Relaxed structures: Ba2TlNbO6

In Ba2TlNbO6, one O atom in 24 (4-fold site) was replaced by P or Cl. All runs used one cell of 40 atoms, in which the atoms and the lattice relaxed.

Ba2TlNbO6 (C2/m), relaxed in r2SCAN:
{"group": "C2/m", "cell": {"a": 10.308, "b": 5.951, "c": 5.983, "beta": 125.39}, "sites": [["Ba", "4i", 0.2499, 0, 0.7486], ["Nb", "2d", 0, 0.5, 0.5], ["O", "4i", 0.2346, 0.5, 0.7771], ["O", "8j", 0.022, 0.2646, 0.2882], ["Tl", "2a", 0, 0, 0]]}

Ba2TlNbO6 (C2/m), relaxed in r2SCAN+D3(BJ):
{"group": "C2/m", "cell": {"a": 10.278, "b": 5.933, "c": 5.967, "beta": 125.4}, "sites": [["Ba", "4i", 0.2499, 0, 0.7486], ["Nb", "2d", 0, 0.5, 0.5], ["O", "4i", 0.2349, 0.5, 0.7778], ["O", "8j", 0.0223, 0.2643, 0.2882], ["Tl", "2a", 0, 0, 0]]}

P substituting for O (4-fold site) in Ba2TlNbO6 (C2/m), 1 in 24, spin-polarized, relaxed in r2SCAN:
40
Lattice="-3.5098 6.1148 4.9301 3.4563 6.0221 -4.8554 -6.9215 -6.0683 -4.9835" pbc="T T T"
Nb -5.203 2.964 -7.364
O -0.623 1.948 -6.48
O -3.578 2.807 -6.429
Ba -3.579 -0.091 -6.164
O -6.016 -4.399 -6.148
Tl -1.702 2.897 -4.962
Tl -6.92 6.037 -4.85
O -2.463 1.005 -3.892
Ba -5.23 -2.928 -3.802
O -2.554 7.158 -3.764
O -5.107 -0.005 -3.693
Ba -5.436 2.818 -3.721
O 0.3 2.807 -3.673
O -7.765 4.332 -3.668
Ba -0.008 6.086 -3.677
O 2.284 7.51 -3.565
O -2.797 -1.679 -3.423
O -7.781 1.488 -3.414
P -2.779 4.338 -3.446
O -5.259 6.401 -3.404
Nb -3.448 -0.017 -2.51
Nb -3.621 6.369 -2.267
O -4.114 1.663 -1.577
O -9.37 -1.54 -1.388
O 0.885 4.482 -1.404
O -1.789 -0.005 -1.327
Ba -6.927 0.063 -1.285
O -7.023 3.089 -1.254
O -4.384 -1.108 -1.199
O 0.775 7.738 -1.201
Ba -1.696 9.208 -1.175
O -4.47 5.101 -1.076
O -2.013 6.401 -1.088
Ba -1.653 2.817 -1.027
Tl -5.218 3.08 -0.024
Tl -0.101 6.038 0.005
O -0.94 4.332 1.191
O -3.462 3.088 1.276
Ba -3.463 6.023 1.347
Nb -1.796 9.078 2.49

P substituting for O (4-fold site) in Ba2TlNbO6 (C2/m), 1 in 24, spin-polarized, relaxed in PBEsol:
40
Lattice="-3.4801 6.0742 4.889 3.4302 5.9869 -4.8185 -6.8986 -6.0307 -4.9639" pbc="T T T"
Nb -5.196 2.94 -7.333
O -0.601 1.999 -6.482
O -3.558 2.772 -6.412
O -6.022 -4.344 -6.093
Ba -3.576 -0.085 -6.138
Tl -1.705 2.893 -4.933
Tl -6.889 5.992 -4.83
O -2.44 0.974 -3.899
Ba -5.218 -2.903 -3.793
O -2.524 7.063 -3.782
O -5.081 -0.008 -3.681
Ba -5.422 2.771 -3.714
O 0.298 2.773 -3.664
O -7.705 4.263 -3.688
Ba -0.035 6.027 -3.653
O 2.225 7.425 -3.529
O -2.807 -1.693 -3.384
O -7.749 1.438 -3.368
P -2.807 4.292 -3.385
O -5.249 6.398 -3.377
Nb -3.43 -0.019 -2.51
Nb -3.609 6.347 -2.257
O -4.07 1.696 -1.609
O -9.292 -1.505 -1.412
O 0.883 4.482 -1.429
Ba -6.891 0.04 -1.273
O -1.781 -0.008 -1.333
O -7.003 3.079 -1.258
O -4.388 -1.05 -1.163
O 0.756 7.718 -1.163
Ba -1.681 9.159 -1.17
O -4.466 5.105 -1.053
O -2.013 6.398 -1.076
Ba -1.64 2.771 -1.022
Tl -5.185 3.057 -0.044
Tl -0.104 5.992 -0.001
O -0.916 4.263 1.144
O -3.442 3.079 1.277
Ba -3.433 5.99 1.33
Nb -1.774 9.015 2.47

P substituting for O (4-fold site) in Ba2TlNbO6 (C2/m), 1 in 24, spin-polarized, relaxed in r2SCAN+D3(BJ):
40
Lattice="-3.4974 6.0909 4.9128 3.4445 5.9987 -4.8382 -6.9036 -6.0449 -4.9702" pbc="T T T"
Nb -5.191 2.951 -7.342
O -0.617 1.947 -6.467
O -3.564 2.795 -6.405
O -6.005 -4.383 -6.128
Ba -3.573 -0.09 -6.146
Tl -1.698 2.885 -4.949
Tl -6.902 6.014 -4.838
O -2.455 1 -3.886
Ba -5.217 -2.918 -3.794
O -2.543 7.13 -3.76
O -5.095 -0.004 -3.68
Ba -5.421 2.812 -3.711
O 0.29 2.796 -3.663
O -7.75 4.318 -3.664
Ba -0.008 6.054 -3.664
O 2.279 7.478 -3.551
O -2.79 -1.677 -3.415
O -7.766 1.479 -3.41
P -2.775 4.321 -3.435
O -5.247 6.373 -3.394
Nb -3.438 -0.017 -2.504
Nb -3.61 6.34 -2.263
O -4.101 1.666 -1.573
O -9.339 -1.53 -1.38
O 0.876 4.468 -1.399
O -1.785 -0.004 -1.324
Ba -6.909 0.055 -1.286
O -7.009 3.079 -1.258
O -4.373 -1.103 -1.191
O 0.773 7.706 -1.191
Ba -1.691 9.171 -1.17
O -4.46 5.075 -1.07
O -2.006 6.373 -1.085
Ba -1.649 2.813 -1.026
Tl -5.202 3.064 -0.027
Tl -0.099 6.014 0.005
O -0.931 4.318 1.19
O -3.446 3.079 1.277
Ba -3.45 6.002 1.343
Nb -1.79 9.042 2.481

Cl substituting for O (4-fold site) in Ba2TlNbO6 (C2/m), 1 in 24, relaxed in r2SCAN:
40
Lattice="-3.6235 6.1705 4.9783 3.4958 6.0598 -4.9343 -6.7875 -6.0604 -4.8563" pbc="T T T"
O -4.148 1.597 -8.306
Nb -5.038 3.105 -7.216
O -1.441 1.524 -6.714
O -5.856 -4.433 -6.146
Ba -3.542 -0.081 -6.039
O -3.603 3.29 -5.911
Tl -1.564 2.895 -5.022
Tl -6.798 6.135 -4.769
O 0.323 2.721 -3.868
Ba -5.117 -2.823 -3.817
O -4.901 5.762 -3.837
Ba 0.293 6.203 -3.737
O -4.885 -0.074 -3.619
O -2.467 1.352 -3.601
Ba -5.204 3.039 -3.562
O -7.785 4.474 -3.56
O -2.851 7.595 -3.57
O -7.714 -1.69 -3.526
O -2.449 -1.446 -3.415
O -7.572 1.665 -3.253
Cl -2.231 4.622 -3.218
Nb -3.402 0.014 -2.432
Nb -3.789 6.434 -2.279
O 0.83 4.397 -1.551
O -4.255 1.479 -1.342
O 0.855 7.786 -1.302
O -4.205 -1.384 -1.213
Ba -6.87 0.101 -1.156
O -4.517 4.937 -1.216
Ba -1.701 9.31 -1.212
O -1.77 0.096 -1.127
O -7.094 3.288 -1.076
Ba -1.607 2.797 -0.953
O -2.466 6.748 -0.97
Tl -0.262 6.131 -0.081
Tl -5.22 3.124 0.075
O -3.354 2.947 1.206
Ba -3.584 6.085 1.397
Nb -1.861 9.142 2.444
O -2.771 4.533 3.458

Cl substituting for O (4-fold site) in Ba2TlNbO6 (C2/m), 1 in 24, relaxed in PBEsol:
40
Lattice="-3.5938 6.1378 4.9289 3.4479 6.0264 -4.8979 -6.7507 -6.012 -4.8418" pbc="T T T"
O -4.219 1.505 -8.196
Nb -5.045 3.095 -7.189
O -1.433 1.579 -6.744
O -5.872 -4.302 -6.038
Ba -3.522 -0.042 -6.012
O -3.625 3.273 -5.868
Tl -1.572 2.902 -5.01
Tl -6.774 6.119 -4.758
O 0.311 2.695 -3.851
Ba -5.059 -2.764 -3.832
O -4.882 5.685 -3.818
O -7.698 4.369 -3.651
Ba 0.208 6.163 -3.719
O -7.598 -1.776 -3.585
O -4.864 -0.057 -3.631
O -2.417 1.282 -3.643
Ba -5.214 3 -3.571
O -2.816 7.487 -3.649
O -2.481 -1.493 -3.348
O -7.579 1.587 -3.18
Cl -2.276 4.528 -3.135
Nb -3.381 0.033 -2.428
Nb -3.771 6.413 -2.301
O 0.841 4.463 -1.617
O -4.205 1.551 -1.405
O -4.248 -1.276 -1.157
O 0.752 7.841 -1.207
Ba -1.681 9.281 -1.217
Ba -6.826 0.07 -1.146
O -1.781 0.099 -1.123
O -7.06 3.336 -1.113
O -4.522 5.002 -1.146
O -2.431 6.752 -1.009
Ba -1.593 2.756 -0.917
Tl -0.27 6.082 -0.079
Tl -5.185 3.126 0.042
O -3.327 2.909 1.199
Ba -3.57 6.085 1.337
Nb -1.85 9.099 2.413
O -2.706 4.599 3.345

Cl substituting for O (4-fold site) in Ba2TlNbO6 (C2/m), 1 in 24, relaxed in r2SCAN+D3(BJ):
40
Lattice="-3.6075 6.1402 4.9574 3.49 6.0428 -4.9226 -6.7691 -6.0389 -4.834" pbc="T T T"
O -4.115 1.603 -8.289
Nb -5.017 3.096 -7.193
O -1.451 1.508 -6.694
O -5.837 -4.429 -6.129
Ba -3.536 -0.082 -6.012
O -3.583 3.286 -5.888
Tl -1.556 2.881 -5.009
Tl -6.766 6.112 -4.751
O 0.322 2.712 -3.862
Ba -5.106 -2.813 -3.797
O -4.865 5.73 -3.837
Ba 0.304 6.184 -3.728
O -4.883 -0.07 -3.604
O -2.471 1.362 -3.583
Ba -5.174 3.022 -3.554
O -2.833 7.58 -3.551
O -7.695 -1.668 -3.499
O -7.765 4.471 -3.54
O -2.442 -1.434 -3.418
O -7.537 1.663 -3.256
Cl -2.203 4.617 -3.216
Nb -3.39 0.013 -2.421
Nb -3.772 6.401 -2.277
O 0.814 4.376 -1.54
O -4.249 1.469 -1.324
O 0.876 7.741 -1.309
O -4.187 -1.391 -1.215
Ba -6.841 0.093 -1.161
O -4.488 4.896 -1.221
Ba -1.692 9.271 -1.214
O -1.765 0.096 -1.128
O -7.075 3.269 -1.072
Ba -1.602 2.794 -0.957
O -2.456 6.723 -0.96
Tl -0.261 6.105 -0.094
Tl -5.201 3.104 0.074
O -3.334 2.935 1.206
Ba -3.565 6.055 1.393
Nb -1.847 9.103 2.431
O -2.769 4.503 3.46
